Relaxed structures: I4/mmm TaNi2(001) on P-1 In4Sn3O12(01-1)

8 cells of TaNi2(001) on 1 of In4Sn3O12(01-1), with [100] along [100]; the film is strained by +0.9% and −1.5% in the plane and +0.3% along its normal. The learned potential PET-MAD placed the film on the substrate, for up to three pairs of terminations. DFT then relaxed up to 6 Å on each side of the interface, with the rest of the substrate held and the rest of the film rigid, and the same atoms of each slab alone.

The interface (32 In, 48 Ni, 96 O, 24 Sn and 24 Ta atoms), relaxed in r2SCAN+rVV10:
224
Lattice="6.1776 0 0 -3.0839 12.6525 0 0 0 48" pbc="T T F"
O -0.537 9.841 6.749
O 2.554 8.165 6.946
O -0.319 6.119 6.99
O -0.229 3.133 7.216
O 2.652 11.388 7.168
O 2.622 4.428 7.254
In -1.493 8.031 7.537
O 1.015 0.753 7.626
Sn 1.66 2.678 7.784
Sn 4.676 4.647 7.754
In 1.66 6.465 7.804
In 1.424 9.781 7.817
Sn -1.579 11.306 7.772
In 5.01 0.622 7.873
O 3.591 2.14 8.225
O 0.275 11.827 8.4
O 3.774 6.385 8.591
O 0.409 8.098 8.806
O -2.11 9.632 8.833
O 4.867 4.27 9.736
O 1.381 2.698 9.794
O 5.053 0.69 10.034
O 1.464 5.96 9.973
O 1.71 10.177 10.105
O -1.807 11.826 10.273
In 3.817 2.563 10.45
In 0.399 11.731 10.566
In 3.542 5.998 10.687
Sn 0.72 7.905 10.8
Sn 3.606 9.855 10.756
Sn 0.678 1.048 10.892
In 0.519 4.419 10.981
O 2.798 7.976 11.112
O -0.611 9.429 11.311
O 2.695 1.104 11.509
O -0.721 6.425 11.461
O 2.88 4.139 11.631
O -0.46 2.64 11.726
O 0.616 11.608 12.678
O 3.421 10.103 12.774
O 0.537 0.468 12.888
O 0.836 7.831 12.946
O 0.717 4.874 13.12
O 3.47 6.267 13.352
In -0.4 9.856 13.444
Sn 2.545 0.568 13.551
Sn -0.62 6.394 13.579
Sn 2.652 4.388 13.66
In 2.726 8.268 13.75
In -0.271 2.489 13.807
In 2.477 11.666 13.913
O 1.902 2.479 13.989
O 4.377 0.963 14.318
O 4.562 4.045 14.271
O -1.372 8.28 14.398
O -1.15 11.539 14.626
O 1.443 9.921 14.723
O -0.311 6.175 15.583
O 2.283 4.557 15.68
O 2.505 7.816 15.908
O -0.16 2.481 15.988
O 2.748 12.051 16.035
O 2.314 0.964 16.317
In 4.834 4.429 16.393
In 4.488 0.954 16.499
In -1.593 7.828 16.556
Sn -1.52 11.708 16.646
Sn 1.752 9.702 16.727
Sn 1.672 2.875 16.754
In 1.532 6.239 16.862
O -2.337 9.829 16.954
O 0.415 11.222 17.186
O 3.679 2.975 17.417
O 0.296 8.264 17.36
O 3.889 5.993 17.532
O 0.517 4.488 17.628
O 4.71 0.797 18.581
O -1.745 11.945 18.677
O 1.548 2.31 18.791
O 1.847 9.673 18.849
O 1.728 6.716 19.023
O -1.697 8.109 19.254
In 0.611 11.698 19.347
Sn 3.556 2.41 19.454
Sn 0.391 8.236 19.481
Sn 3.663 6.23 19.563
In 0.74 4.331 19.71
In -2.441 10.109 19.652
In 0.394 0.856 19.816
O 2.913 4.321 19.891
O 5.388 2.804 20.221
O -0.605 5.887 20.173
O -0.361 10.122 20.3
O 2.945 0.728 20.529
O 2.454 11.763 20.626
O 0.7 8.017 21.485
O 3.293 6.399 21.583
O 3.515 9.658 21.811
O 0.666 1.24 21.938
O 0.851 4.322 21.891
O 3.325 2.806 22.22
In -0.333 6.271 22.295
In -0.679 2.796 22.401
Sn 2.575 0.897 22.548
In -0.582 9.67 22.459
Sn 2.763 11.544 22.63
Sn 2.683 4.717 22.657
In 2.543 8.081 22.765
O -1.326 11.67 22.857
O 4.51 0.411 23.088
O 4.69 4.817 23.32
O 1.307 10.106 23.262
O -1.278 7.834 23.435
O 1.528 6.33 23.53
O -0.492 2.676 24.479
O 2.38 1.141 24.568
O 2.605 4.145 24.712
O 2.867 11.467 24.719
O 2.733 8.529 24.93
In 4.665 0.924 25.215
O -0.682 9.93 25.187
Sn 4.59 4.255 25.447
Sn 1.42 10.05 25.364
Sn -1.516 8.061 25.481
In -1.428 11.932 25.463
In 1.385 2.72 25.626
In 1.759 6.178 25.608
O 3.941 6.172 25.749
O 0.393 7.741 26.082
O 0.672 11.946 26.131
O 0.289 4.622 26.171
O 0.342 0.961 26.363
O 3.993 2.509 26.537
O 1.814 9.858 27.384
O -1.97 8.185 27.569
O -1.627 11.607 27.607
O 1.654 2.859 27.78
O 1.923 6.219 27.758
O 4.411 4.616 27.928
In 0.714 8.111 28.169
In 0.537 11.544 28.21
Sn 0.721 0.891 28.316
In 0.468 4.58 28.426
Sn 3.607 2.809 28.582
Sn 3.783 6.422 28.601
In 3.697 10 28.643
O 2.702 0.732 29.04
O -0.552 2.375 29.061
O -0.339 6.521 29.068
O -0.223 9.798 29.127
O 2.343 12.307 29.075
O 1.73 8.085 30.204
Ni -0.469 3.248 30.844
Ni 5.497 0.07 30.893
Ni 2.542 0.268 30.902
Ni 2.542 3.393 30.892
Ni -0.678 6.45 30.932
Ni 2.728 6.447 30.89
Ni 2.688 9.699 30.945
Ni -0.648 9.778 30.934
Ta 0.978 8.068 32.016
Ta 0.982 1.772 32.18
Ta 4.063 1.786 32.172
Ta 0.974 4.929 32.161
Ta 4.061 4.877 32.188
Ta 4.092 8.092 32.242
Ta 0.961 11.226 32.242
Ta -2.125 11.284 32.214
Ni 2.488 6.526 33.443
Ni 2.556 0.206 33.476
Ni 5.578 0.203 33.458
Ni -0.526 3.333 33.468
Ni 2.479 3.326 33.478
Ni -0.57 6.501 33.452
Ni -0.559 9.649 33.466
Ni 2.475 9.629 33.475
Ni 0.971 1.731 34.747
Ni 4.065 1.791 34.743
Ni 0.969 4.935 34.746
Ni 4.05 4.921 34.741
Ni -2.124 11.246 34.741
Ni 0.957 8.07 34.77
Ni 4.072 8.076 34.76
Ni 0.971 11.248 34.753
Ta 2.512 0.176 36.076
Ta 5.601 0.176 36.076
Ta -0.576 3.339 36.076
Ta 2.513 3.339 36.076
Ta -0.575 6.502 36.076
Ta 2.514 6.502 36.076
Ta -0.573 9.665 36.076
Ta 2.516 9.665 36.076
Ni 0.966 1.758 37.383
Ni 4.055 1.758 37.383
Ni 0.967 4.921 37.383
Ni 4.056 4.921 37.383
Ni 0.968 8.084 37.383
Ni 4.057 8.084 37.383
Ni -2.119 11.247 37.383
Ni 0.97 11.247 37.383
Ni 2.51 0.177 38.65
Ni 5.598 0.177 38.65
Ni -0.578 3.34 38.65
Ni 2.511 3.34 38.65
Ni -0.577 6.503 38.65
Ni 2.512 6.503 38.65
Ni -0.575 9.666 38.65
Ni 2.513 9.666 38.65
Ta 0.964 1.754 40.007
Ta 4.053 1.754 40.007
Ta 0.965 4.917 40.007
Ta 4.054 4.917 40.007
Ta 0.966 8.08 40.007
Ta 4.055 8.08 40.007
Ta -2.121 11.243 40.007
Ta 0.968 11.243 40.007
Ni 2.507 0.173 41.239
Ni 5.596 0.173 41.239
Ni -0.581 3.337 41.239
Ni 2.508 3.337 41.239
Ni -0.579 6.5 41.239
Ni 2.509 6.5 41.239
Ni -0.578 9.663 41.239
Ni 2.511 9.663 41.239

The strained slab of I4/mmm TaNi2(001) alone (48 Ni and 24 Ta atoms), relaxed in r2SCAN+rVV10:
72
Lattice="6.1776 0 0 -3.0839 12.6525 0 0 0 24" pbc="T T F"
Ni 2.569 0.143 6.843
Ni 5.658 0.143 6.843
Ni -0.518 3.306 6.843
Ni 2.57 3.306 6.843
Ni -0.517 6.47 6.843
Ni 2.571 6.47 6.843
Ni -0.516 9.633 6.843
Ni 2.573 9.633 6.843
Ta 1.026 1.725 8.089
Ta 4.114 1.725 8.089
Ta 1.027 4.888 8.089
Ta 4.116 4.888 8.089
Ta 1.028 8.051 8.089
Ta 4.117 8.051 8.089
Ta -2.06 11.214 8.089
Ta 1.029 11.214 8.089
Ni 2.569 0.143 9.412
Ni 5.658 0.143 9.412
Ni -0.518 3.306 9.412
Ni 2.57 3.306 9.412
Ni -0.517 6.47 9.412
Ni 2.572 6.47 9.412
Ni -0.516 9.633 9.412
Ni 2.573 9.633 9.412
Ni 1.025 1.725 10.682
Ni 4.114 1.725 10.682
Ni 1.026 4.888 10.682
Ni 4.115 4.888 10.682
Ni 1.028 8.051 10.682
Ni 4.117 8.051 10.682
Ni -2.06 11.214 10.682
Ni 1.029 11.214 10.682
Ta 2.569 0.142 12.001
Ta 5.658 0.142 12.001
Ta -0.518 3.306 12.001
Ta 2.57 3.306 12.001
Ta -0.517 6.469 12.001
Ta 2.572 6.469 12.001
Ta -0.516 9.632 12.001
Ta 2.573 9.632 12.001
Ni 1.023 1.725 13.308
Ni 4.112 1.725 13.308
Ni 1.025 4.888 13.308
Ni 4.113 4.888 13.308
Ni 1.026 8.051 13.308
Ni 4.115 8.051 13.308
Ni -2.062 11.214 13.308
Ni 1.027 11.214 13.308
Ni 2.567 0.144 14.575
Ni 5.656 0.144 14.575
Ni -0.52 3.307 14.575
Ni 2.568 3.307 14.575
Ni -0.519 6.47 14.575
Ni 2.57 6.47 14.575
Ni -0.518 9.633 14.575
Ni 2.571 9.633 14.575
Ta 1.021 1.721 15.932
Ta 4.11 1.721 15.932
Ta 1.023 4.884 15.932
Ta 4.111 4.884 15.932
Ta 1.024 8.047 15.932
Ta 4.113 8.047 15.932
Ta -2.064 11.21 15.932
Ta 1.025 11.21 15.932
Ni 2.564 0.14 17.164
Ni 5.653 0.14 17.164
Ni -0.523 3.303 17.164
Ni 2.566 3.303 17.164
Ni -0.522 6.467 17.164
Ni 2.567 6.467 17.164
Ni -0.521 9.63 17.164
Ni 2.568 9.63 17.164

The interface (32 In, 48 Ni, 96 O, 24 Sn and 24 Ta atoms), relaxed in r2SCAN+rVV10:
224
Lattice="6.1776 0 0 -3.0839 12.6525 0 0 0 48" pbc="T T F"
O 1.531 2.589 6.795
O 4.722 4.396 6.817
O 4.942 0.688 7.026
O 1.516 6.141 7.076
O 1.77 10.111 7.154
O -1.668 11.743 7.261
In 3.746 2.611 7.5
In 0.521 11.776 7.617
Sn 0.649 1.051 7.797
In 0.521 4.355 7.761
In 3.568 5.914 7.796
Sn 3.651 9.95 7.839
Sn 0.87 7.894 7.935
O 2.971 8.017 8.088
O -0.567 9.37 8.083
O -0.71 6.542 8.507
O 2.708 1.037 8.563
O -0.469 2.642 8.705
O 2.76 4.134 8.699
O 0.648 11.524 9.703
O 0.536 0.423 9.849
O 3.533 10.114 9.846
O 0.865 7.939 9.995
O 0.671 4.87 10.136
O 3.451 6.263 10.351
In -0.366 9.849 10.496
Sn 2.537 0.562 10.556
Sn -0.624 6.369 10.592
Sn 2.596 4.374 10.697
In -0.29 2.516 10.787
In 2.767 8.273 10.805
In 2.489 11.691 10.949
O 1.863 2.454 11.027
O 4.378 0.945 11.331
O 4.521 4.035 11.304
O -1.347 8.265 11.425
O -1.13 11.54 11.658
O 1.496 9.928 11.755
O -0.311 6.175 12.61
O 2.283 4.557 12.707
O 2.505 7.816 12.936
O -0.16 2.481 13.016
O 2.748 12.051 13.063
O 2.314 0.964 13.345
In 4.834 4.429 13.42
In 4.488 0.954 13.526
In -1.593 7.828 13.584
Sn -1.52 11.708 13.673
Sn 1.672 2.875 13.782
Sn 1.752 9.702 13.755
In 1.532 6.239 13.889
O -2.337 9.829 13.982
O 0.415 11.222 14.213
O 3.679 2.975 14.445
O 0.296 8.264 14.387
O 3.889 5.993 14.559
O 0.517 4.488 14.655
O 4.71 0.797 15.609
O -1.745 11.945 15.704
O 1.548 2.31 15.819
O 1.847 9.673 15.877
O 1.728 6.716 16.05
O -1.697 8.109 16.282
In 0.611 11.698 16.374
Sn 3.556 2.41 16.482
Sn 0.391 8.236 16.509
Sn 3.663 6.23 16.591
In 0.74 4.331 16.738
In -2.441 10.109 16.68
In 0.394 0.856 16.844
O 2.913 4.321 16.919
O 5.388 2.804 17.248
O -0.605 5.887 17.201
O -0.361 10.122 17.328
O 2.945 0.728 17.556
O 2.454 11.763 17.653
O 0.7 8.017 18.513
O 3.293 6.399 18.61
O 3.515 9.658 18.838
O 0.851 4.322 18.918
O 0.666 1.24 18.966
O 3.325 2.806 19.248
In -0.333 6.271 19.323
In -0.679 2.796 19.429
In -0.582 9.67 19.486
Sn 2.575 0.897 19.576
Sn 2.683 4.717 19.685
Sn 2.763 11.544 19.658
In 2.543 8.081 19.792
O -1.326 11.67 19.885
O 4.51 0.411 20.116
O 4.69 4.817 20.348
O 1.307 10.106 20.29
O -1.278 7.834 20.462
O 1.528 6.33 20.558
O -0.456 2.639 21.512
O 2.349 1.134 21.607
O 2.559 4.152 21.721
O 2.858 11.515 21.779
O 2.739 8.558 21.953
O -0.686 9.951 22.185
In 4.706 0.887 22.277
Sn 4.567 4.252 22.385
Sn 1.402 10.078 22.412
Sn -1.504 8.072 22.493
In 1.75 6.173 22.64
In -1.43 11.951 22.583
In 1.405 2.698 22.746
O 3.924 6.162 22.822
O 0.406 7.729 23.104
O 0.221 4.646 23.151
O 0.65 11.964 23.231
O 3.956 2.57 23.459
O 0.371 0.952 23.556
O 1.649 9.887 24.437
O -1.849 8.262 24.514
O 1.842 6.128 24.783
O -1.6 11.464 24.752
O 1.668 3.057 24.869
O 4.338 4.63 25.181
In 0.614 8.15 25.203
In 0.339 4.606 25.315
Sn 0.711 0.764 25.544
Sn 3.577 2.724 25.479
Sn 3.665 6.543 25.49
In 0.458 11.521 25.468
In 3.506 9.942 25.648
O 2.789 0.856 25.698
O 5.524 2.303 26.017
O -0.477 6.651 26.174
O 2.421 11.962 26.222
O 2.465 8.171 26.346
O -0.313 9.614 26.542
O 0.696 4.522 27.425
O 3.267 2.906 27.532
O 3.562 6.091 27.513
O 0.819 0.811 27.659
O 3.492 10.116 27.882
O 0.375 11.799 27.857
In -0.434 2.809 28.134
Sn -0.519 6.143 28.141
In 2.799 8.059 28.382
Sn 2.479 12.003 28.404
Sn -0.668 10.075 28.523
In 2.7 1.039 28.582
In 2.617 4.581 28.654
O 4.795 1.217 29.04
O 1.197 6.872 28.957
O -1.344 7.855 29.011
O 4.947 4.566 29.161
O 0.665 2.815 30.148
O 1.604 9.185 30.525
Ni 1.626 11.132 30.737
Ni 1.327 7.213 30.84
Ni -1.585 10.933 30.794
Ni 1.626 1.19 30.908
Ni 4.453 1.172 30.921
Ni -1.569 7.556 30.889
Ni 1.668 4.467 30.956
Ni 4.428 4.542 30.953
Ta -0.008 9.255 31.931
Ta -0.075 2.855 31.966
Ta 3.014 9.181 31.996
Ta 3.038 2.837 32.212
Ta -0.069 12.336 32.234
Ta 3.06 12.384 32.2
Ta -0.111 5.959 32.272
Ta 3.002 6.046 32.259
Ni -1.553 7.702 33.402
Ni 1.413 7.679 33.384
Ni -1.653 10.692 33.401
Ni 1.536 10.708 33.402
Ni 4.585 1.304 33.453
Ni 1.416 1.364 33.464
Ni 1.428 4.367 33.472
Ni 4.536 4.379 33.472
Ni -0.089 6.028 34.741
Ni 3.005 6.055 34.73
Ni 2.995 9.142 34.711
Ni -0.06 9.235 34.706
Ni -0.093 12.345 34.726
Ni 3.016 12.335 34.731
Ni 3.017 2.843 34.755
Ni -0.106 2.868 34.768
Ta 1.459 1.279 36.05
Ta 4.547 1.279 36.05
Ta 1.46 4.442 36.05
Ta 4.549 4.442 36.05
Ta -1.628 7.606 36.05
Ta 1.461 7.606 36.05
Ta -1.627 10.769 36.05
Ta 1.462 10.769 36.05
Ni -0.087 2.861 37.358
Ni 3.002 2.861 37.358
Ni -0.086 6.025 37.358
Ni 3.003 6.025 37.358
Ni -0.085 9.188 37.358
Ni 3.004 9.188 37.358
Ni -0.084 12.351 37.358
Ni 3.005 12.351 37.358
Ni 1.456 1.281 38.624
Ni 4.545 1.281 38.624
Ni 1.458 4.444 38.624
Ni 4.546 4.444 38.624
Ni -1.63 7.607 38.624
Ni 1.459 7.607 38.624
Ni -1.629 10.77 38.624
Ni 1.46 10.77 38.624
Ta -0.089 2.857 39.981
Ta 3 2.857 39.981
Ta -0.088 6.021 39.981
Ta 3.001 6.021 39.981
Ta -0.087 9.184 39.981
Ta 3.002 9.184 39.981
Ta -0.086 12.347 39.981
Ta 3.003 12.347 39.981
Ni 1.454 1.277 41.214
Ni 4.543 1.277 41.214
Ni 1.455 4.44 41.214
Ni 4.544 4.44 41.214
Ni -1.633 7.603 41.214
Ni 1.456 7.603 41.214
Ni -1.632 10.766 41.214
Ni 1.457 10.766 41.214
